Relaxed structures from a DFT study of these cases:
- an In vacancy with added 2 H near the interface of amorphous HfO2 on amorphous In3GaZn2O8
- an In vacancy near the interface of amorphous HfO2 on amorphous In3GaZn2O8

They can include metastable forms and reference structures, such as a clean host or a free molecule. Learned potentials proposed many of the starting structures, and made any amorphous part.

A periodic cell (Ga10H2Hf40In29O160Zn20, charge -1), relaxed in r2SCAN:
261
Lattice="11 0 0 0 11 0 0 0 26.6804" pbc="T T T"
O 4.341 5.738 0.323
In 1.718 9.254 0.257
O 5.066 0.003 0.493
Ga 0.828 4.088 0.738
O 3.465 8.257 0.711
O 10.496 5.397 0.906
In 9.607 1.843 0.951
Zn 5.071 1.865 1.08
O 0.39 7.791 1.121
O 6.999 5.291 1.419
Zn 6.89 7.378 1.413
O 7.399 9.667 1.472
O 8.836 7.339 1.564
In 9.588 9.39 1.786
O 0.565 2.62 1.902
In 4.86 9.502 1.943
O 0.674 10.228 1.871
In 1.861 0.968 1.984
O 1.932 5.056 1.973
In 3.648 6.501 2.108
Zn 7.213 0.411 2.321
In 8.873 5.263 2.341
O 3.563 2.163 2.399
Ga 0.721 6.455 2.398
O 9.22 0.409 2.472
O 6.423 2.267 2.51
Zn 5.923 4.107 2.451
O 5.377 7.602 2.741
O 9.127 3.197 2.757
O 3.114 10.412 2.887
Zn 3.024 3.793 3.302
O 2.101 7.354 3.27
O 4.596 5.012 3.447
O 5.762 10.698 3.535
O 10.497 5.919 3.658
In 1.502 9.264 3.654
Zn 4.223 0.848 3.814
O 10.235 9.087 3.866
Zn 7.74 2.453 3.99
In 10.979 3.389 3.991
O 0.682 1.275 4.231
O 7.881 5.606 4.237
In 9.928 0.131 4.511
In 5.769 6.57 4.654
In 9.23 7.367 4.68
O 1.845 3.942 4.78
O 7.276 8.102 4.82
O 7.981 0.689 4.938
In 6.628 9.937 5.323
O 3.472 1.365 5.455
O 9.761 3.619 5.641
O 3.824 6.907 5.599
O 7.023 3.093 5.698
O 1.831 9.365 5.685
Ga 8.066 4.65 5.879
In 1.513 1.184 6.219
In 2.6 5.264 6.231
O 4.713 9.721 6.276
O 6.328 5.532 6.367
Ga 3.324 8.473 6.415
O 10.64 0.067 6.495
O 9.894 7.954 6.54
Ga 4.229 0.422 6.858
Zn 5.49 3.577 6.93
Zn 0.328 9.178 6.94
In 7.6 1.423 6.978
O 7.436 10.346 7.206
O 5.54 1.533 7.434
O 8.839 5.327 7.438
O 0.958 5.566 7.395
O 3.823 4.25 7.501
In 10.576 3.992 7.681
O 2.715 0.331 7.872
O 0.844 2.261 7.936
Ga 9.17 7.064 7.946
O 9.048 2.315 8.107
O 2.726 8.112 8.102
Zn 6.308 6.087 8.168
In 10.303 0.593 8.56
O 7.559 7.595 8.712
O 6.33 4.011 8.785
O 0.462 9.796 8.793
Zn 1.535 6.706 8.982
In 7.039 9.704 9.122
O 10.447 7.02 9.286
Zn 2.14 1.955 9.386
In 2.58 9.764 9.399
Zn 5.361 1.263 9.453
In 4.283 4.559 9.6
O 7.237 1.076 9.712
O 9.076 10.031 9.744
O 4.863 10.291 9.668
In 7.994 3.359 9.771
O 10.025 4.231 9.803
O 5.312 6.404 9.783
O 3.986 2.464 9.899
O 2.503 5.503 10.107
Ga 10.533 8.807 10.244
O 10.447 1.202 10.526
O 1.384 8.175 10.633
O 2.381 0.32 10.783
Ga 9.796 5.909 10.777
In 6.955 7.055 10.902
H 3.591 8.128 11.027
O 1.66 2.877 11.234
O 7.995 5.27 11.183
O 6.696 9.094 11.187
In 8.544 0.548 11.262
O 9.168 7.656 11.313
In 10.613 3.032 11.613
Ga 5.134 10.018 11.582
Zn 0.78 0.36 11.839
O 8.479 2.682 11.767
O 3.766 8.646 11.831
In 3.56 1.896 11.936
In 2.053 4.843 11.984
O 4.048 4.063 12.096
O 10.833 9.672 12.092
O 5.405 0.815 12.233
O 10.88 5.229 12.16
H 4.661 7.334 12.3
O 5.414 6.794 12.678
In 1.434 8.27 12.726
Zn 8.1 4.248 12.912
In 9.175 8.775 13.083
O 8.085 10.698 13.068
O 10.811 1.477 13.158
Ga 4.944 5.07 13.271
O 2.266 6.421 13.457
O 2.631 0.964 13.595
O 5.2 9.819 13.688
O 6.424 4.153 13.788
O 1.242 3.873 13.917
O 10.743 7.515 13.877
O 7.784 7.734 14.132
Zn 5.961 8.084 14.149
Hf 6.363 0.404 14.203
O 9.285 4.616 14.399
Hf 0.122 5.614 14.361
Zn 3.386 10.348 14.385
Zn 9.774 0.692 14.673
Hf 1.189 2.026 14.665
O 2.263 8.751 14.686
O 4.333 5.296 15.016
O 5.241 1.946 15.078
O 8.068 0.46 15.411
Hf 3.11 6.947 15.384
O 0.463 10.913 15.39
Zn 8.384 6.721 15.585
O 10.447 2.404 15.687
O 4.874 7.966 15.732
Hf 5.862 3.916 15.763
O 1.551 5.8 15.97
O 2.472 2.386 16.218
O 5.833 10.753 16.168
O 10.073 5.969 16.256
O 3.107 10.735 16.323
O 7.522 2.837 16.379
Hf 9.308 3.886 16.396
O 6.973 5.486 16.366
Hf 1.359 9.735 16.662
Hf 4.342 1.238 16.822
O 7.642 7.953 17.064
Hf 5.81 8.949 17.23
Hf 7.796 0.946 17.324
O 4.683 3.42 17.328
O 2.493 7.825 17.328
O 10.796 8.3 17.392
O 0.127 4.103 17.622
Hf 0.648 6.433 17.699
O 9.48 10.695 17.664
Hf 2.009 3.329 17.897
O 8.639 4.665 18.198
O 5.939 1.29 18.299
O 9.235 2.077 18.281
Hf 7.093 6.029 18.337
Hf 9.038 8.824 18.34
O 5.305 7.396 18.455
O 7.226 10.048 18.537
O 1.286 10.668 18.481
O 4.489 9.907 18.553
O 3.362 1.905 18.667
O 2.191 5.165 18.768
O 0.898 2.135 19.128
Hf 10.484 0.567 19.235
O 5.988 4.823 19.335
Hf 5.231 3.013 19.424
Hf 10.037 3.679 19.436
Hf 3.585 8.15 19.353
O 10.676 5.869 19.525
O 8.352 7.197 19.495
O 1.465 7.713 19.752
O 10.002 9.495 20.012
Hf 5.91 10.725 20.048
Hf 2.501 0.675 20.069
O 6.817 2.435 20.495
O 4.511 1.053 20.721
O 9.822 1.939 20.721
O 8.698 4.51 20.728
Hf 1.52 5.772 20.659
O 3.616 6.609 20.678
O 2.722 9.702 20.73
O 5.112 9.069 20.94
O 0.645 0.184 21.01
O 4.284 3.705 21.132
O 0.471 3.993 21.055
Hf 9.29 6.352 21.146
Hf 0.702 9.078 21.195
O 7.348 10.695 21.395
O 2.297 1.933 21.701
O 0.093 6.982 21.902
Hf 7.476 3.482 21.983
Hf 0.317 2.143 22.079
O 8.024 7.623 22.09
Hf 4.396 5.501 22.213
O 6.408 5.209 22.378
Hf 4.139 2.158 22.638
O 2.256 5.634 22.55
Hf 3.909 9.138 22.582
Hf 8.206 9.537 22.661
O 1.96 8.564 22.823
O 10.22 9.406 22.801
O 4.178 0.04 23.107
O 8.852 5.378 23.084
O 6.178 2.365 23.245
O 8.885 2.62 23.27
O 4.805 7.369 23.281
O 4.033 4.059 23.62
O 0.605 0.672 23.726
O 0.429 3.25 23.813
Hf 7.25 6.599 23.799
Hf 1.342 6.873 23.828
O 8.612 10.93 24.247
O 7.266 8.661 24.261
Hf 9.72 4.207 24.534
O 3.206 1.848 24.55
Hf 7.517 1.711 24.67
Hf 10.499 10.255 24.693
O 6.125 0.195 24.905
O 10.922 5.91 24.906
O 3.743 9.203 24.853
O 5.752 5.788 24.995
O 2.795 6.307 25.055
Hf 4.116 0.127 25.249
O 0.575 8.507 25.238
Hf 1.167 1.898 25.27
O 8.042 3.515 25.487
O 8.39 6.279 25.489
Hf 3.86 4.31 25.592
Hf 4.479 7.381 25.586
Hf 7.266 9.906 26.076
O 10.83 0.579 26.198
O 10.591 3.131 26.194
O 9.275 9.158 26.214
O 5.292 3.137 26.343
O 2.164 3.513 26.278
Zn 6.754 4.685 26.298
Hf 10.017 7.117 26.352
O 2.375 0.316 26.494
O 7.922 0.97 26.625
O 6.036 8.29 26.553

A periodic cell (Ga10H2Hf40In29O160Zn20, charge -1), relaxed in r2SCAN:
261
Lattice="11 0 0 0 11 0 0 0 26.6804" pbc="T T T"
O 4.347 5.745 0.325
In 1.72 9.258 0.268
O 5.062 0.009 0.516
Ga 0.835 4.083 0.748
O 3.47 8.265 0.724
O 10.503 5.394 0.914
In 9.621 1.836 0.96
Zn 5.057 1.872 1.095
O 0.397 7.789 1.128
O 7.007 5.297 1.425
Zn 6.898 7.386 1.42
O 7.411 9.658 1.479
O 8.846 7.34 1.581
In 9.605 9.386 1.798
O 0.577 2.614 1.918
O 0.692 10.216 1.906
In 1.871 0.957 2.009
O 1.938 5.056 1.978
In 4.857 9.508 1.962
In 3.653 6.506 2.105
Zn 7.213 0.414 2.288
In 8.882 5.258 2.345
O 3.568 2.154 2.435
Ga 0.726 6.456 2.407
O 9.227 0.405 2.484
O 6.431 2.272 2.508
Zn 5.928 4.113 2.451
O 9.137 3.192 2.779
O 5.381 7.607 2.752
O 3.12 10.406 2.94
Zn 3.026 3.801 3.304
O 2.11 7.345 3.285
O 4.599 5.017 3.449
O 5.776 10.709 3.544
O 10.501 5.925 3.667
In 1.522 9.247 3.709
Zn 4.228 0.844 3.859
O 10.25 9.083 3.889
Zn 7.738 2.423 3.986
In 10.988 3.383 4.004
O 7.886 5.612 4.236
O 0.695 1.272 4.264
In 9.941 0.126 4.52
In 5.755 6.572 4.66
In 9.224 7.368 4.681
O 1.848 3.954 4.784
O 7.265 8.092 4.866
O 7.997 0.677 4.957
In 6.628 9.941 5.334
O 3.488 1.341 5.511
O 3.825 6.912 5.644
O 7.043 3.073 5.699
O 9.784 3.659 5.66
O 1.832 9.291 5.76
Ga 8.077 4.636 5.856
In 2.582 5.276 6.235
In 1.532 1.16 6.257
O 6.3 5.477 6.338
O 4.729 9.72 6.317
O 10.645 0.057 6.514
Ga 3.35 8.466 6.508
O 9.863 7.957 6.554
Ga 4.238 0.408 6.938
Zn 5.477 3.571 6.896
In 7.621 1.416 6.991
Zn 0.297 9.176 6.976
O 7.441 10.344 7.224
O 5.557 1.557 7.45
O 0.949 5.589 7.419
O 3.797 4.21 7.477
O 8.776 5.329 7.456
In 10.574 3.997 7.701
O 2.711 0.27 7.925
O 0.855 2.259 7.949
Ga 9.145 7.066 7.957
O 9.066 2.333 8.103
Zn 6.459 6.011 8.143
O 2.915 8.046 8.246
In 10.328 0.595 8.577
O 7.53 7.562 8.769
O 0.485 9.771 8.827
O 6.288 4.103 8.85
Zn 1.493 6.714 9.021
In 7.037 9.69 9.13
O 10.402 7.025 9.293
Zn 2.139 1.86 9.399
H 4.486 7.113 9.443
Zn 5.399 1.278 9.474
In 4.213 4.473 9.563
O 5.204 6.486 9.649
In 2.62 9.669 9.565
O 4.93 10.334 9.645
O 7.275 1.192 9.729
O 9.065 10.058 9.741
In 7.992 3.37 9.779
O 10.011 4.256 9.807
O 3.978 2.42 9.898
O 2.533 5.529 10.1
Ga 10.503 8.814 10.266
O 10.468 1.227 10.531
O 1.293 8.109 10.662
O 2.373 0.339 10.8
Ga 9.765 5.936 10.789
In 6.916 7.103 11.043
O 7.946 5.3 11.149
O 1.683 2.923 11.235
O 6.678 9.144 11.193
In 8.566 0.593 11.27
O 9.139 7.683 11.344
In 10.64 3.069 11.619
Ga 5.147 10.116 11.6
O 3.615 8.964 11.743
O 8.516 2.726 11.778
Zn 0.788 0.387 11.871
H 4.022 8.08 11.869
In 3.566 1.954 11.965
In 2.077 4.891 11.996
O 4.081 4.11 12.056
O 10.818 9.709 12.101
O 5.421 0.887 12.237
O 10.875 5.263 12.154
O 5.416 6.837 12.566
In 1.412 8.312 12.74
Zn 8.096 4.268 12.912
In 9.166 8.82 13.118
O 8.085 10.744 13.057
O 10.816 1.508 13.165
Ga 5.011 5.172 13.197
O 2.247 6.465 13.453
O 2.629 0.995 13.599
O 5.234 9.866 13.708
O 6.415 4.135 13.759
O 1.244 3.908 13.912
O 10.728 7.551 13.897
Zn 5.883 8.037 14.037
Hf 6.382 0.433 14.22
O 7.753 7.805 14.151
O 9.276 4.66 14.393
Hf 0.117 5.646 14.364
Zn 3.401 10.367 14.367
Zn 9.787 0.726 14.689
Hf 1.194 2.063 14.672
O 2.263 8.778 14.695
O 4.351 5.331 14.962
O 5.224 1.961 15.075
O 8.091 0.441 15.42
Hf 3.121 6.964 15.369
O 0.478 10.949 15.4
Zn 8.371 6.747 15.563
O 10.443 2.443 15.68
Hf 5.845 3.936 15.725
O 4.879 7.993 15.705
O 1.552 5.826 15.966
O 2.472 2.413 16.226
O 5.858 10.796 16.196
O 10.066 5.992 16.26
O 3.123 10.757 16.317
O 7.516 2.837 16.355
Hf 9.286 3.914 16.393
O 6.99 5.48 16.353
Hf 1.377 9.757 16.659
Hf 4.352 1.261 16.829
O 7.643 7.957 17.07
Hf 5.814 8.959 17.205
Hf 7.794 0.953 17.325
O 4.699 3.437 17.322
O 2.506 7.841 17.332
O 10.806 8.319 17.392
O 0.122 4.119 17.623
Hf 0.649 6.451 17.697
O 9.485 10.706 17.671
Hf 2.002 3.344 17.906
O 8.634 4.67 18.204
O 5.944 1.307 18.317
O 9.231 2.085 18.288
Hf 7.092 6.042 18.327
Hf 9.041 8.834 18.339
O 5.306 7.406 18.436
O 4.496 9.912 18.55
O 7.231 10.056 18.536
O 1.296 10.683 18.483
O 3.366 1.929 18.676
O 2.192 5.181 18.768
O 0.895 2.147 19.132
Hf 10.486 0.575 19.239
O 5.986 4.847 19.341
Hf 3.589 8.156 19.34
Hf 5.239 3.034 19.424
Hf 10.037 3.686 19.435
O 10.677 5.879 19.527
O 8.352 7.202 19.495
O 1.466 7.722 19.753
O 10.007 9.501 20.015
Hf 5.913 10.727 20.044
Hf 2.507 0.684 20.07
O 6.817 2.457 20.509
O 4.515 1.055 20.727
O 9.825 1.947 20.728
O 8.705 4.515 20.736
Hf 1.522 5.783 20.66
O 3.619 6.618 20.677
O 2.728 9.71 20.731
O 5.119 9.073 20.942
O 0.65 0.192 21.013
O 4.285 3.711 21.135
O 0.477 4.001 21.057
Hf 9.293 6.359 21.142
Hf 0.708 9.086 21.195
O 7.35 10.699 21.398
O 2.303 1.937 21.709
O 0.095 6.988 21.906
Hf 7.485 3.491 21.997
Hf 0.323 2.152 22.082
O 8.029 7.627 22.097
Hf 4.397 5.505 22.209
O 6.41 5.215 22.385
Hf 4.147 2.159 22.641
O 2.261 5.641 22.552
Hf 3.914 9.143 22.579
Hf 8.209 9.542 22.664
O 1.964 8.571 22.825
O 10.223 9.413 22.805
O 4.189 0.042 23.117
O 8.853 5.376 23.094
O 6.186 2.368 23.261
O 8.892 2.62 23.286
O 4.806 7.375 23.288
O 4.037 4.062 23.623
O 0.609 0.675 23.735
O 0.434 3.252 23.823
Hf 7.256 6.6 23.803
Hf 1.347 6.878 23.828
O 7.272 8.663 24.268
O 8.614 10.93 24.26
Hf 9.725 4.208 24.543
O 3.211 1.847 24.558
Hf 7.522 1.713 24.683
Hf 10.506 10.255 24.696
O 6.13 0.197 24.926
O 10.928 5.913 24.911
O 3.743 9.208 24.863
O 5.757 5.792 24.999
O 2.799 6.31 25.06
O 0.582 8.509 25.246
Hf 4.122 0.128 25.259
Hf 1.174 1.897 25.278
O 8.049 3.514 25.504
O 8.396 6.281 25.499
Hf 3.862 4.316 25.594
Hf 4.484 7.386 25.586
Hf 7.277 9.898 26.08
O 10.84 0.571 26.21
O 10.599 3.127 26.206
O 9.285 9.155 26.223
O 2.171 3.515 26.286
Zn 6.758 4.691 26.303
O 5.289 3.145 26.361
Hf 10.025 7.116 26.357
O 2.383 0.319 26.515
O 7.927 0.966 26.646
O 6.04 8.292 26.558

A periodic cell (Ga10H2Hf40In29O160Zn20, charge -1), relaxed in r2SCAN:
261
Lattice="11 0 0 0 11 0 0 0 26.6804" pbc="T T T"
O 4.341 5.732 0.316
In 1.715 9.247 0.257
O 5.05 0.005 0.512
Ga 0.833 4.072 0.739
O 3.464 8.255 0.717
O 10.5 5.383 0.906
In 9.618 1.826 0.95
Zn 5.044 1.87 1.083
O 0.39 7.78 1.12
O 6.997 5.287 1.416
Zn 6.893 7.377 1.411
O 7.408 9.641 1.467
O 8.841 7.327 1.578
In 9.601 9.377 1.785
O 0.571 2.607 1.914
O 0.69 10.206 1.899
In 1.867 0.948 1.999
O 1.932 5.043 1.977
In 4.849 9.5 1.953
In 3.646 6.496 2.093
Zn 7.204 0.409 2.251
In 8.873 5.245 2.333
O 3.558 2.151 2.427
Zn 5.919 4.109 2.45
Ga 0.719 6.445 2.397
O 9.219 0.396 2.474
O 6.419 2.266 2.499
O 5.374 7.6 2.747
O 9.129 3.182 2.773
O 3.115 10.401 2.94
Zn 3.016 3.793 3.307
O 2.104 7.332 3.278
O 4.588 5.012 3.448
O 5.778 10.701 3.528
O 10.494 5.909 3.658
In 1.519 9.235 3.702
Zn 4.235 0.841 3.845
O 10.243 9.075 3.876
Zn 7.725 2.402 3.975
In 10.983 3.385 3.994
O 7.868 5.611 4.22
O 0.683 1.271 4.25
In 9.932 0.117 4.509
In 5.738 6.571 4.654
In 9.215 7.361 4.662
O 1.846 3.955 4.798
O 7.255 8.079 4.888
O 7.993 0.668 4.957
In 6.622 9.938 5.325
O 3.498 1.359 5.492
O 9.774 3.675 5.644
O 7.028 3.06 5.688
O 3.815 6.913 5.662
Ga 8.052 4.626 5.831
O 1.822 9.277 5.755
In 1.53 1.155 6.225
In 2.598 5.266 6.248
O 6.261 5.447 6.322
O 4.716 9.722 6.298
O 10.638 0.052 6.506
O 9.872 7.952 6.532
Ga 3.341 8.475 6.523
Ga 4.23 0.41 6.925
Zn 5.452 3.561 6.905
In 7.604 1.412 6.993
Zn 0.292 9.187 6.977
O 7.417 10.343 7.223
O 5.54 1.565 7.45
O 8.745 5.347 7.423
O 0.978 5.563 7.465
O 3.791 4.242 7.556
In 10.543 4.001 7.676
O 2.691 0.272 7.886
O 0.84 2.285 7.89
Ga 9.096 7.093 7.922
O 9.06 2.336 8.086
Zn 6.482 5.997 8.12
O 2.915 8.054 8.268
In 10.329 0.591 8.567
O 7.493 7.58 8.744
O 6.315 4.108 8.848
O 0.485 9.765 8.836
Zn 1.383 6.81 8.928
In 6.996 9.701 9.135
Zn 2.147 1.901 9.289
O 10.333 7.03 9.264
H 4.559 7.169 9.282
Zn 5.384 1.238 9.484
In 4.309 4.455 9.619
O 5.19 6.5 9.611
In 2.628 9.688 9.648
O 4.894 10.32 9.613
O 7.263 1.202 9.707
O 9.043 10.053 9.73
In 8.01 3.365 9.774
O 10.021 4.269 9.783
O 3.981 2.429 9.859
O 2.627 5.724 10.211
Ga 10.484 8.811 10.265
O 10.428 1.244 10.508
H 3.056 6.54 10.515
O 1.242 8.002 10.608
O 2.268 0.492 10.686
Ga 9.767 5.941 10.787
In 6.938 7.12 11.035
O 7.956 5.298 11.127
O 1.69 3.046 11.156
O 6.615 9.146 11.183
In 8.535 0.591 11.252
O 9.13 7.688 11.354
In 10.642 3.076 11.586
Ga 5.023 10.021 11.63
O 3.365 9.21 11.737
Zn 0.758 0.393 11.839
O 8.515 2.729 11.767
In 3.534 1.907 11.9
O 4.114 4.13 11.981
In 2.084 4.837 12.139
O 10.868 9.691 12.058
O 5.383 0.844 12.217
O 10.88 5.261 12.15
O 5.552 6.761 12.587
In 1.561 8.344 12.668
Zn 8.1 4.27 12.901
O 10.821 1.53 13.134
In 9.236 8.826 13.131
O 8.12 10.746 13.052
Ga 5.063 5.13 13.187
O 2.29 6.471 13.446
O 2.603 1.012 13.563
O 6.425 4.04 13.749
O 5.225 9.83 13.708
O 1.233 3.91 13.944
O 10.805 7.574 13.865
Zn 5.908 8.014 14.014
Hf 6.365 0.407 14.193
O 7.795 7.894 14.2
Zn 3.373 10.355 14.29
O 9.255 4.706 14.389
Hf 0.106 5.684 14.372
Zn 9.754 0.736 14.632
Hf 1.176 2.038 14.683
O 2.27 8.759 14.732
O 4.358 5.292 14.932
O 5.218 1.93 15.073
O 8.073 0.447 15.4
Hf 3.143 6.956 15.367
O 0.463 10.957 15.369
O 10.405 2.44 15.646
Zn 8.359 6.737 15.551
Hf 5.843 3.906 15.72
O 4.912 7.949 15.697
O 1.556 5.839 15.959
O 2.461 2.399 16.22
O 5.857 10.771 16.186
O 6.994 5.459 16.337
O 10.069 6.001 16.26
O 3.114 10.755 16.273
O 7.515 2.829 16.363
Hf 9.276 3.92 16.38
Hf 1.377 9.748 16.617
Hf 4.351 1.229 16.821
O 7.642 7.93 17.078
Hf 5.821 8.942 17.195
Hf 7.795 0.94 17.309
O 4.691 3.417 17.313
O 2.527 7.83 17.343
O 10.817 8.315 17.38
O 0.124 4.102 17.603
Hf 0.659 6.449 17.696
O 9.485 10.689 17.652
Hf 2.006 3.331 17.901
O 8.636 4.658 18.198
O 5.947 1.29 18.309
O 9.235 2.066 18.281
Hf 7.093 6.03 18.315
Hf 9.046 8.819 18.326
O 5.308 7.394 18.434
O 4.494 9.904 18.535
O 7.235 10.038 18.527
O 1.302 10.674 18.459
O 3.367 1.91 18.667
O 2.193 5.168 18.761
O 0.896 2.135 19.123
Hf 10.49 0.558 19.221
O 5.985 4.829 19.325
Hf 3.582 8.143 19.315
Hf 5.239 3.016 19.412
Hf 10.04 3.667 19.422
O 10.677 5.86 19.518
O 8.355 7.185 19.489
O 1.455 7.704 19.741
O 10.008 9.487 20.002
Hf 5.92 10.716 20.034
Hf 2.51 0.662 20.053
O 6.815 2.442 20.502
O 4.517 1.039 20.718
O 9.83 1.928 20.718
O 8.71 4.494 20.731
Hf 1.52 5.768 20.652
O 3.613 6.611 20.668
O 2.728 9.688 20.716
O 5.128 9.07 20.939
O 0.655 0.173 20.998
O 0.48 3.984 21.048
O 4.283 3.697 21.122
Hf 9.291 6.34 21.131
Hf 0.706 9.07 21.183
O 7.359 10.692 21.387
O 2.305 1.919 21.695
O 0.091 6.973 21.899
Hf 7.482 3.478 21.988
Hf 0.328 2.135 22.067
O 8.029 7.612 22.089
Hf 4.394 5.492 22.193
O 6.407 5.202 22.373
O 2.259 5.627 22.544
Hf 4.144 2.144 22.627
Hf 3.914 9.129 22.564
Hf 8.206 9.529 22.652
O 1.962 8.557 22.814
O 10.219 9.402 22.794
O 4.186 0.028 23.108
O 8.847 5.359 23.088
O 6.182 2.355 23.256
O 8.883 2.605 23.282
O 4.803 7.362 23.279
O 4.034 4.049 23.61
O 0.608 0.659 23.725
O 0.429 3.236 23.812
Hf 7.251 6.587 23.792
Hf 1.343 6.866 23.817
O 7.266 8.65 24.257
O 8.608 10.915 24.256
O 3.206 1.834 24.548
Hf 9.722 4.191 24.532
Hf 7.516 1.702 24.677
Hf 10.502 10.243 24.684
O 6.125 0.182 24.921
O 10.923 5.9 24.901
O 3.737 9.195 24.856
O 5.752 5.778 24.99
O 2.793 6.297 25.052
Hf 4.117 0.115 25.25
O 0.577 8.496 25.236
Hf 1.171 1.884 25.267
O 8.049 3.499 25.503
O 8.389 6.273 25.492
Hf 3.859 4.304 25.579
Hf 4.479 7.374 25.574
Hf 7.276 9.88 26.066
O 10.834 0.56 26.2
O 10.599 3.116 26.198
O 9.283 9.141 26.214
O 5.288 3.132 26.344
O 2.169 3.502 26.277
Zn 6.754 4.678 26.294
Hf 10.021 7.102 26.346
O 2.377 0.308 26.506
O 6.033 8.28 26.549
O 7.92 0.953 26.644
